Relaxed structures: P4/nmm WO3(001) on I4/mcm Ba3SiO5(001)

2 cells of WO3(001) on 1 of Ba3SiO5(001), with [1-10] along [100]; the film is strained by −3.3% and −3.3% in the plane and +2.9% along its normal. The learned potential PET-MAD placed the film on the substrate, for up to three pairs of terminations. DFT then relaxed up to 6 Å on each side of the interface, with the rest of the substrate held and the rest of the film rigid, and the same atoms of each slab alone.

The strained slab of P4/nmm WO3(001) alone (72 O and 24 W atoms), relaxed in r2SCAN+rVV10:
96
Lattice="7.2517 0 0 0 7.2517 0 0 0 38.4" pbc="T T F"
O 3.562 0.202 7.038
O 7.187 3.828 7.038
W 3.562 0.2 8.724
W 7.188 3.826 8.724
O 1.716 0.559 9.067
O 3.92 2.047 9.067
O 6.83 1.98 9.064
O 1.783 3.467 9.065
O 5.342 4.185 9.067
O 3.204 5.606 9.065
O 0.294 5.672 9.067
O 5.408 7.093 9.065
W 7.188 0.2 9.537
W 3.562 3.826 9.537
O 3.562 0.199 11.12
O 7.188 3.825 11.12
O 7.186 0.201 11.259
O 3.56 3.827 11.258
W 3.562 0.201 12.854
W 7.187 3.827 12.854
O 1.749 0.542 13.205
O 3.903 2.013 13.204
O 6.846 2.013 13.204
O 1.747 3.484 13.209
O 5.375 4.168 13.205
O 0.278 5.638 13.204
O 3.22 5.639 13.204
O 5.373 7.11 13.209
W 7.187 0.202 13.538
W 3.561 3.828 13.538
O 3.56 0.201 15.165
O 7.186 3.826 15.165
O 7.186 0.2 15.276
O 3.56 3.826 15.276
W 3.562 0.202 16.902
W 7.188 3.828 16.902
O 1.749 0.542 17.237
O 3.903 2.013 17.236
O 6.846 2.013 17.236
O 1.747 3.484 17.241
O 5.375 4.168 17.237
O 0.278 5.638 17.236
O 3.22 5.639 17.236
O 5.373 7.11 17.241
W 7.187 0.202 17.57
W 3.561 3.828 17.57
O 3.56 0.201 19.197
O 7.186 3.826 19.197
O 7.186 0.2 19.308
O 3.56 3.826 19.308
W 3.562 0.202 20.934
W 7.188 3.828 20.934
O 1.749 0.542 21.27
O 3.903 2.013 21.268
O 6.846 2.013 21.268
O 1.747 3.484 21.274
O 5.375 4.168 21.27
O 0.278 5.638 21.268
O 3.22 5.639 21.268
O 5.373 7.11 21.274
W 7.187 0.202 21.603
W 3.561 3.828 21.603
O 3.56 0.201 23.229
O 7.186 3.826 23.229
O 7.186 0.2 23.341
O 3.56 3.826 23.341
W 3.562 0.202 24.966
W 7.188 3.828 24.966
O 1.749 0.542 25.302
O 3.903 2.013 25.301
O 6.846 2.013 25.301
O 1.747 3.484 25.306
O 5.375 4.168 25.302
O 0.278 5.638 25.301
O 3.22 5.639 25.301
O 5.373 7.11 25.306
W 7.187 0.202 25.635
W 3.561 3.828 25.635
O 3.559 0.198 27.25
O 7.185 3.824 27.25
O 7.187 0.2 27.371
O 3.561 3.825 27.371
W 3.565 0.203 28.965
W 7.191 3.829 28.965
O 1.785 0.539 29.448
O 3.9 1.982 29.44
O 6.852 2.049 29.45
O 1.715 3.491 29.446
O 5.411 4.165 29.448
O 0.274 5.608 29.44
O 3.226 5.675 29.45
O 5.341 7.117 29.446
W 7.191 0.203 29.78
W 3.565 3.829 29.78
O 7.188 0.191 31.464
O 3.562 3.817 31.464
